Relaxed structures from a DFT study of perovskite GdScO3; (001) film at -2% biaxial strain

They can include metastable forms, forms that only their symmetry keeps from distorting, and reference structures, such as a clean host or a free molecule. Many lattices were held, and may come from another functional. Learned potentials proposed many of the starting structures, and made any amorphous part.

A crystal, started in the perovskite structure (GdScO3), relaxed in PBEsol while clamped as a (001) film:
{"group": "P2_1/m", "cell": {"a": 5.425, "b": 7.721, "c": 5.71, "beta": 92.24}, "sites": [["Gd", "2e", 0.0116, 0.25, 0.4359], ["Gd", "2e", 0.478, 0.25, 0.9354], ["O", "2e", 0.125, 0.75, 0.951], ["O", "2e", 0.3745, 0.75, 0.4455], ["O", "4f", 0.1918, 0.0612, 0.6938], ["O", "4f", 0.3102, 0.0654, 0.193], ["Sc", "2a", 0, 0, 0], ["Sc", "2d", 0.5, 0, 0.5]]}

A crystal, started in the perovskite structure (GdScO3), relaxed in r2SCAN+rVV10 while clamped as a (001) film:
{"group": "P2_1/m", "cell": {"a": 5.441, "b": 7.74, "c": 5.722, "beta": 92.24}, "sites": [["Gd", "2e", 0.0108, 0.25, 0.4368], ["Gd", "2e", 0.4791, 0.25, 0.9363], ["O", "2e", 0.1238, 0.75, 0.9515], ["O", "2e", 0.3756, 0.75, 0.4464], ["O", "4f", 0.191, 0.0606, 0.6934], ["O", "4f", 0.311, 0.0645, 0.1924], ["Sc", "2a", 0, 0, 0], ["Sc", "2d", 0.5, 0, 0.5]]}

A crystal, started in the perovskite structure (GdScO3), relaxed in LDA while clamped as a (001) film:
{"group": "P2_1/m", "cell": {"a": 5.375, "b": 7.652, "c": 5.665, "beta": 92.28}, "sites": [["Gd", "2e", 0.0119, 0.25, 0.4346], ["Gd", "2e", 0.4776, 0.25, 0.9342], ["O", "2e", 0.1245, 0.75, 0.9524], ["O", "2e", 0.3748, 0.75, 0.4462], ["O", "4f", 0.1916, 0.0607, 0.6939], ["O", "4f", 0.3104, 0.0654, 0.1932], ["Sc", "2a", 0, 0, 0], ["Sc", "2d", 0.5, 0, 0.5]]}
